Relaxed structures from a DFT study of N on Si's site at the 90° Shockley partial in Si (Fd-3m)

They can include metastable forms and reference structures, such as a clean host or a free molecule. Learned potentials proposed many of the starting structures, and made any amorphous part.

The defect in the dipole's cell (NSi575, net moment 1 μB), relaxed in r2SCAN:
576
Lattice="18.8602 -18.9094 0.0129 21.0645 18.9094 -0.0214 0 0 15.3992" pbc="T T T"
Si 19.64 -16.149 0.017
Si 21.828 -15.346 0.019
Si 15.072 -12.999 0.012
Si 21.739 -12.989 0.014
Si 17.294 -12.202 0.015
Si 23.924 -12.159 0.015
Si 10.549 -9.871 0.013
Si 17.266 -9.835 0.011
Si 23.902 -9.817 0.012
Si 19.493 -9.05 0.01
Si 19.525 -6.688 0.009
Si 26.137 -6.7 0.008
Si 8.258 -5.884 0.009
Si 15.071 -5.894 0.004
Si 21.755 -5.9 0.006
Si 28.395 -3.603 0.011
Si 15.172 -3.527 0.002
Si 3.672 -2.757 0.018
Si 17.449 -2.756 -0.002
Si 17.741 -0.406 0.009
Si 1.077 0.397 0.028
Si 20.26 2.747 0.002
Si 34.014 2.698 0.009
Si 7.339 2.796 0.002
Si 13.742 2.902 0.018
Si 29.337 3.402 0.024
Si 22.511 3.54 -0.003
Si 36.223 3.545 0.001
Si 15.954 3.606 0.006
Si 29.364 5.807 0.01
Si 16.015 5.94 0.012
Si 22.618 5.899 0
Si 31.608 6.634 -0.005
Si 18.226 6.71 0.004
Si 24.864 6.672 -0.001
Si 24.893 9.04 0
Si 11.644 9.072 0.004
Si 18.247 9.056 0.009
Si 13.854 9.817 0.038
Si 20.455 9.848 -0.001
Si 27.128 9.824 0.011
Si 20.419 12.205 -0.002
Si 27.102 12.201 0
Si 16.025 12.939 0
Si 22.628 12.994 -0.006
Si 22.527 15.354 -0.01
Si 18.08 16.131 -0.016
Si 28.355 -5.945 0.063
Si 3.344 -0.397 0.079
Si 7.627 0.431 0.071
Si 13.841 12.146 0.083
Si 30.607 -2.887 0.18
Si 13.348 0.618 0.262
Si 31.132 -0.637 0.65
Si 11.133 0.622 1.255
Si 33.333 -0.613 1.657
Si 11.72 -3.422 1.804
Si 23.326 0.379 1.846
Si 10.577 2.874 1.761
Si 16.322 -16.148 1.939
Si 18.523 -15.345 1.943
Si 18.423 -12.988 1.938
Si 25.024 -12.958 1.926
Si 13.898 -12.257 1.936
Si 20.63 -12.197 1.937
Si 13.895 -9.863 1.928
Si 20.6 -9.841 1.933
Si 27.189 -9.82 1.916
Si 16.136 -9.061 1.937
Si 29.408 -9.102 1.946
Si 9.431 -9.046 1.94
Si 22.808 -9.042 1.937
Si 16.17 -6.684 1.939
Si 22.839 -6.692 1.932
Si 9.435 -6.639 1.928
Si 18.419 -5.906 1.934
Si 25.055 -5.912 1.929
Si 11.687 -5.823 1.868
Si 25.151 -3.562 1.912
Si 4.824 -3.535 1.95
Si 18.544 -3.543 1.923
Si 33.749 -2.9 1.939
Si 20.807 -2.756 1.897
Si 27.361 -2.791 1.925
Si 14.059 -2.695 1.906
Si 21.055 -0.403 1.901
Si 27.615 -0.439 1.862
Si 37.701 0.399 1.91
Si 23.626 2.729 1.904
Si 4.074 2.761 1.934
Si 16.966 2.757 1.937
Si 32.733 3.38 1.926
Si 19.193 3.546 1.93
Si 25.925 3.462 1.885
Si 6.225 3.609 1.907
Si 12.711 3.737 1.925
Si 25.994 5.847 1.904
Si 32.722 5.796 1.917
Si 19.296 5.902 1.93
Si 12.733 6.044 1.939
Si 28.253 6.615 1.949
Si 14.951 6.735 1.941
Si 21.521 6.696 1.925
Si 8.342 6.768 1.868
Si 28.268 9.019 1.932
Si 21.553 9.057 1.927
Si 17.153 9.847 1.936
Si 23.779 9.844 1.923
Si 17.12 12.19 1.938
Si 23.752 12.21 1.923
Si 19.31 12.988 1.927
Si 25.976 13.006 1.925
Si 19.195 15.338 1.912
Si 21.383 16.141 1.914
Si 21.074 18.501 1.923
Si 29.407 -6.787 1.97
Si 31.6 -6.022 2.04
Si 7.051 -2.705 1.957
Si 14.528 -0.364 2.01
Si 4.475 0.414 2.001
Si 16.749 0.402 1.958
Si 30.385 2.634 2.019
Si 14.957 9.06 1.957
Si 31.584 -3.7 2.113
Si 6.789 -0.337 2.107
Si 29.811 0.327 2.306
Si 11.233 -0.336 3.463
Si 34.246 0.332 3.674
Si 9.467 3.688 3.698
Si 26.09 -9.069 3.847
Si 12.778 -9.031 3.845
Si 12.795 -6.63 3.823
Si 28.334 -3.738 3.826
Si 21.853 -3.549 3.837
Si 24.076 -2.759 3.828
Si 10.658 -2.645 3.752
Si 24.297 -0.406 3.811
Si 36.56 -0.419 3.783
Si 1.096 0.403 3.845
Si 26.513 0.369 3.75
Si 20.276 2.745 3.847
Si 33.986 2.699 3.825
Si 13.68 2.797 3.837
Si 22.529 3.534 3.832
Si 36.209 3.529 3.834
Si 22.631 5.899 3.84
Si 9.45 6.012 3.772
Si 24.88 6.673 3.829
Si 24.912 9.052 3.838
Si 27.152 9.852 3.85
Si 27.145 12.247 3.844
Si 22.617 12.984 3.848
Si 22.499 15.34 3.846
Si 18.103 16.144 3.844
Si 19.645 -16.147 3.869
Si 21.831 -15.342 3.871
Si 15.065 -13.013 3.856
Si 21.734 -12.991 3.863
Si 17.289 -12.213 3.86
Si 23.926 -12.193 3.86
Si 10.549 -9.873 3.86
Si 17.264 -9.848 3.858
Si 23.891 -9.85 3.859
Si 19.49 -9.059 3.858
Si 19.525 -6.699 3.855
Si 26.095 -6.742 3.857
Si 28.309 -6.042 3.879
Si 15.058 -5.868 3.862
Si 21.75 -5.904 3.854
Si 8.321 -5.805 3.862
Si 34.815 -3.614 3.892
Si 15.139 -3.49 3.862
Si 8.307 -3.388 3.853
Si 3.64 -2.768 3.867
Si 17.439 -2.743 3.853
Si 3.329 -0.406 3.87
Si 17.728 -0.393 3.916
Si 13.429 0.436 3.903
Si 20.001 0.393 3.861
Si 26.987 2.694 3.859
Si 7.294 2.896 3.858
Si 15.902 3.554 3.859
Si 29.358 5.814 3.908
Si 15.992 5.905 3.866
Si 31.61 6.63 3.851
Si 18.207 6.69 3.856
Si 11.642 6.777 3.864
Si 18.234 9.041 3.859
Si 11.639 9.094 3.88
Si 13.859 9.81 3.889
Si 20.443 9.838 3.854
Si 13.846 12.13 3.925
Si 20.41 12.195 3.854
Si 16.02 12.954 3.872
Si 30.463 -2.879 4.033
Si 29.325 3.414 3.967
Si 7.702 0.605 4.124
Si 29.908 -0.625 4.514
Si 9.906 0.613 5.126
Si 27.693 -0.613 5.496
Si 10.444 2.859 5.633
Si 11.713 -3.432 5.736
Si 27.289 -2.892 5.709
Si 33.409 -0.435 5.71
Si 37.689 0.392 5.705
Si 8.356 6.755 5.721
Si 21.096 18.509 5.744
Si 16.298 -16.157 5.786
Si 18.506 -15.357 5.792
Si 18.413 -12.997 5.789
Si 25.023 -12.94 5.8
Si 13.941 -12.208 5.782
Si 20.622 -12.206 5.789
Si 20.589 -9.851 5.787
Si 13.917 -9.831 5.769
Si 27.194 -9.821 5.77
Si 22.797 -9.057 5.782
Si 29.398 -9.055 5.814
Si 9.43 -9.05 5.787
Si 16.154 -9.046 5.781
Si 16.185 -6.679 5.777
Si 22.82 -6.712 5.782
Si 29.395 -6.736 5.833
Si 9.434 -6.647 5.783
Si 18.432 -5.904 5.78
Si 25.029 -5.941 5.779
Si 11.682 -5.831 5.761
Si 4.812 -3.552 5.779
Si 25.088 -3.608 5.759
Si 18.539 -3.545 5.773
Si 33.693 -2.797 5.794
Si 7.023 -2.708 5.77
Si 14.025 -2.693 5.813
Si 20.789 -2.75 5.767
Si 21.067 -0.401 5.781
Si 4.315 0.409 5.821
Si 16.592 0.406 5.841
Si 23.305 0.403 5.759
Si 16.957 2.748 5.784
Si 4.079 2.774 5.783
Si 23.602 2.752 5.77
Si 19.193 3.537 5.771
Si 25.874 3.529 5.762
Si 32.859 3.503 5.783
Si 6.235 3.634 5.802
Si 12.652 3.604 5.767
Si 19.297 5.896 5.776
Si 25.973 5.892 5.769
Si 32.785 5.877 5.772
Si 12.693 5.956 5.789
Si 14.914 6.695 5.793
Si 21.526 6.684 5.769
Si 28.232 6.656 5.805
Si 14.933 9.032 5.813
Si 21.556 9.046 5.773
Si 28.26 9.043 5.784
Si 17.139 9.82 5.788
Si 23.783 9.827 5.768
Si 17.115 12.163 5.788
Si 23.75 12.195 5.768
Si 19.3 12.988 5.778
Si 25.971 12.991 5.769
Si 19.184 15.344 5.787
Si 21.38 16.144 5.778
Si 31.602 -6.008 5.853
Si 31.574 -3.689 5.906
Si 6.525 -0.371 5.884
Si 14.268 -0.33 5.945
Si 30.635 2.674 5.879
Si 31.224 0.366 6.161
Si 9.813 -0.37 7.31
Si 26.773 0.342 7.505
Si 10.409 -2.679 7.594
Si 24.457 -0.407 7.626
Si 34.51 0.363 7.601
Si 27.027 2.698 7.646
Si 9.465 3.688 7.592
Si 19.642 -16.147 7.718
Si 21.83 -15.343 7.719
Si 15.073 -12.997 7.713
Si 21.741 -12.985 7.715
Si 17.295 -12.2 7.716
Si 23.926 -12.153 7.715
Si 10.55 -9.867 7.714
Si 17.267 -9.834 7.713
Si 23.904 -9.81 7.712
Si 12.786 -9.052 7.695
Si 19.494 -9.049 7.713
Si 26.11 -9.024 7.694
Si 12.816 -6.666 7.673
Si 19.528 -6.688 7.712
Si 26.134 -6.684 7.708
Si 8.259 -5.884 7.708
Si 15.072 -5.894 7.703
Si 21.759 -5.897 7.71
Si 28.34 -5.902 7.748
Si 28.372 -3.565 7.667
Si 34.734 -3.626 7.736
Si 8.184 -3.509 7.697
Si 15.173 -3.527 7.702
Si 21.863 -3.54 7.697
Si 3.674 -2.757 7.72
Si 17.449 -2.756 7.7
Si 24.101 -2.746 7.684
Si 17.741 -0.406 7.709
Si 36.718 -0.413 7.665
Si 1.078 0.398 7.729
Si 19.979 0.397 7.687
Si 20.262 2.746 7.701
Si 34.015 2.7 7.713
Si 7.341 2.799 7.704
Si 13.744 2.9 7.72
Si 29.339 3.419 7.742
Si 22.512 3.54 7.698
Si 36.224 3.547 7.703
Si 15.955 3.605 7.707
Si 29.366 5.819 7.719
Si 16.016 5.94 7.714
Si 22.619 5.899 7.7
Si 9.44 6.014 7.652
Si 31.611 6.64 7.696
Si 18.227 6.709 7.703
Si 24.865 6.671 7.701
Si 11.632 6.79 7.712
Si 24.894 9.04 7.701
Si 11.617 9.128 7.745
Si 18.248 9.056 7.71
Si 13.843 9.826 7.738
Si 20.456 9.847 7.699
Si 27.129 9.824 7.711
Si 20.419 12.204 7.7
Si 27.103 12.201 7.699
Si 16.009 12.949 7.704
Si 22.629 12.993 7.695
Si 22.529 15.353 7.695
Si 18.052 16.13 7.714
Si 3.345 -0.396 7.781
Si 7.629 0.434 7.772
Si 13.824 12.153 7.766
Si 30.583 -2.868 7.859
Si 13.349 0.616 7.962
Si 31.131 -0.623 8.339
Si 11.134 0.621 8.954
Si 33.322 -0.604 9.36
Si 11.72 -3.423 9.504
Si 27.331 -2.723 9.526
Si 10.578 2.873 9.461
Si 16.326 -16.145 9.641
Si 18.527 -15.341 9.643
Si 18.427 -12.984 9.639
Si 25.03 -12.942 9.627
Si 13.897 -12.257 9.636
Si 20.636 -12.19 9.638
Si 13.894 -9.863 9.628
Si 20.608 -9.834 9.636
Si 27.191 -9.791 9.621
Si 16.134 -9.062 9.638
Si 9.432 -9.045 9.64
Si 22.818 -9.029 9.639
Si 16.169 -6.685 9.639
Si 22.852 -6.681 9.637
Si 9.435 -6.638 9.628
Si 18.417 -5.906 9.635
Si 25.07 -5.891 9.638
Si 11.688 -5.823 9.567
Si 4.83 -3.535 9.648
Si 18.528 -3.543 9.636
Si 25.157 -3.547 9.616
Si 20.783 -2.753 9.622
Si 14.06 -2.699 9.606
Si 21.048 -0.401 9.605
Si 27.609 -0.404 9.551
Si 23.318 0.385 9.551
Si 37.705 0.404 9.614
Si 23.623 2.734 9.611
Si 4.079 2.769 9.634
Si 16.968 2.755 9.636
Si 32.732 3.379 9.629
Si 19.195 3.545 9.629
Si 25.919 3.476 9.605
Si 6.229 3.621 9.607
Si 12.71 3.738 9.623
Si 32.72 5.796 9.617
Si 19.298 5.9 9.629
Si 25.991 5.856 9.616
Si 12.732 6.047 9.638
Si 14.949 6.741 9.639
Si 21.523 6.695 9.625
Si 8.346 6.791 9.572
Si 28.268 9.023 9.634
Si 21.556 9.055 9.627
Si 17.151 9.848 9.634
Si 23.781 9.842 9.623
Si 17.112 12.191 9.635
Si 23.754 12.209 9.623
Si 19.304 12.989 9.626
Si 25.978 13.007 9.625
Si 19.198 15.339 9.618
Si 21.385 16.145 9.616
Si 21.078 18.505 9.626
Si 29.371 -8.979 9.69
Si 29.351 -6.618 9.743
Si 31.59 -6.021 9.724
Si 33.62 -2.902 9.69
Si 7.055 -2.704 9.655
Si 14.53 -0.369 9.708
Si 4.478 0.419 9.7
Si 16.749 0.401 9.658
Si 30.388 2.618 9.731
Si 28.252 6.621 9.655
Si 14.952 9.068 9.655
Si 6.791 -0.336 9.806
Si 31.412 -3.718 9.859
Si 29.813 0.302 10.013
Si 11.233 -0.338 11.162
Si 34.241 0.334 11.373
Si 9.468 3.691 11.396
Si 12.776 -9.034 11.545
Si 26.148 -8.974 11.549
Si 12.793 -6.632 11.523
Si 21.867 -3.551 11.544
Si 24.099 -2.769 11.538
Si 10.659 -2.646 11.452
Si 24.294 -0.414 11.509
Si 36.555 -0.417 11.48
Si 26.512 0.346 11.456
Si 1.103 0.412 11.545
Si 33.987 2.7 11.526
Si 13.684 2.789 11.529
Si 22.526 3.536 11.537
Si 36.21 3.531 11.534
Si 22.63 5.9 11.544
Si 9.45 6.016 11.468
Si 24.878 6.676 11.538
Si 24.911 9.054 11.543
Si 20.411 12.194 11.55
Si 27.146 12.249 11.545
Si 22.618 12.984 11.545
Si 22.51 15.342 11.54
Si 18.085 16.145 11.534
Si 19.656 -16.134 11.568
Si 21.843 -15.324 11.57
Si 15.065 -13.013 11.556
Si 21.754 -12.966 11.563
Si 17.288 -12.213 11.56
Si 23.95 -12.15 11.56
Si 10.548 -9.876 11.561
Si 17.264 -9.847 11.558
Si 23.937 -9.792 11.56
Si 19.49 -9.059 11.558
Si 19.524 -6.699 11.554
Si 26.185 -6.612 11.573
Si 15.056 -5.869 11.562
Si 21.749 -5.904 11.554
Si 8.322 -5.805 11.562
Si 34.791 -3.617 11.581
Si 15.132 -3.491 11.567
Si 8.308 -3.388 11.553
Si 3.648 -2.765 11.563
Si 17.429 -2.743 11.562
Si 3.333 -0.403 11.569
Si 17.726 -0.393 11.618
Si 13.43 0.43 11.6
Si 19.998 0.395 11.565
Si 20.274 2.747 11.55
Si 26.988 2.677 11.568
Si 7.295 2.898 11.557
Si 15.902 3.555 11.557
Si 29.357 5.808 11.609
Si 15.993 5.906 11.562
Si 31.607 6.627 11.551
Si 18.208 6.688 11.553
Si 11.638 6.79 11.554
Si 18.237 9.039 11.554
Si 11.632 9.113 11.568
Si 13.855 9.82 11.587
Si 20.445 9.837 11.552
Si 27.151 9.855 11.552
Si 13.833 12.141 11.624
Si 16.012 12.952 11.57
Si 28.369 -5.686 11.72
Si 29.322 3.405 11.669
Si 30.128 -3.092 11.817
Si 7.702 0.607 11.823
N 28.533 -3.919 12.05
Si 29.857 -0.739 12.191
Si 9.907 0.612 12.824
Si 27.678 -0.741 13.152
Si 27.504 -3.099 13.289
Si 10.445 2.857 13.328
Si 25.21 -3.651 13.402
Si 11.71 -3.433 13.437
Si 33.398 -0.444 13.403
Si 37.69 0.394 13.4
Si 8.357 6.76 13.416
Si 21.098 18.513 13.438
Si 16.3 -16.156 13.483
Si 18.508 -15.356 13.49
Si 18.415 -12.997 13.488
Si 25.026 -12.935 13.497
Si 13.934 -12.217 13.481
Si 20.624 -12.206 13.488
Si 20.592 -9.852 13.484
Si 13.913 -9.837 13.468
Si 27.2 -9.815 13.466
Si 9.429 -9.051 13.487
Si 22.8 -9.06 13.481
Si 29.4 -9.056 13.504
Si 16.149 -9.05 13.48
Si 16.181 -6.681 13.476
Si 22.81 -6.72 13.482
Si 29.407 -6.734 13.537
Si 9.433 -6.648 13.484
Si 25.019 -5.963 13.483
Si 18.428 -5.906 13.479
Si 11.681 -5.832 13.461
Si 4.814 -3.552 13.479
Si 18.542 -3.547 13.474
Si 20.797 -2.753 13.468
Si 33.665 -2.804 13.469
Si 7.023 -2.707 13.469
Si 14.02 -2.693 13.515
Si 21.069 -0.403 13.482
Si 4.316 0.411 13.52
Si 16.591 0.407 13.542
Si 23.308 0.397 13.459
Si 16.955 2.75 13.483
Si 23.601 2.746 13.471
Si 4.081 2.778 13.482
Si 19.19 3.538 13.472
Si 25.877 3.513 13.467
Si 32.847 3.483 13.48
Si 6.237 3.638 13.5
Si 12.656 3.594 13.455
Si 12.7 5.941 13.465
Si 19.296 5.898 13.476
Si 25.975 5.882 13.473
Si 32.776 5.862 13.471
Si 14.916 6.696 13.487
Si 21.524 6.686 13.47
Si 28.231 6.654 13.503
Si 14.937 9.035 13.506
Si 21.555 9.047 13.473
Si 28.259 9.042 13.483
Si 17.144 9.816 13.48
Si 23.781 9.831 13.469
Si 17.118 12.157 13.479
Si 23.749 12.197 13.467
Si 19.302 12.988 13.472
Si 25.97 12.992 13.468
Si 19.198 15.345 13.463
Si 21.39 16.147 13.463
Si 31.615 -6.016 13.578
Si 31.537 -3.697 13.591
Si 6.525 -0.371 13.582
Si 14.266 -0.33 13.645
Si 30.626 2.624 13.564
Si 31.189 0.29 13.834
Si 9.812 -0.37 15.009
Si 26.787 0.259 15.19
Si 24.18 -2.771 15.336
Si 10.406 -2.679 15.295
Si 24.464 -0.426 15.32
Si 34.502 0.362 15.292
Si 27.036 2.642 15.329
Si 9.464 3.683 15.288
Si 9.441 6.007 15.343
Si 12.784 -9.055 15.395
Si 26.11 -9.037 15.394
Si 12.815 -6.668 15.373
Si 34.779 -3.637 15.379
Si 8.181 -3.509 15.398
Si 21.914 -3.545 15.37
Si 36.714 -0.413 15.356
Si 19.981 0.397 15.386
Si 11.645 6.749 15.388
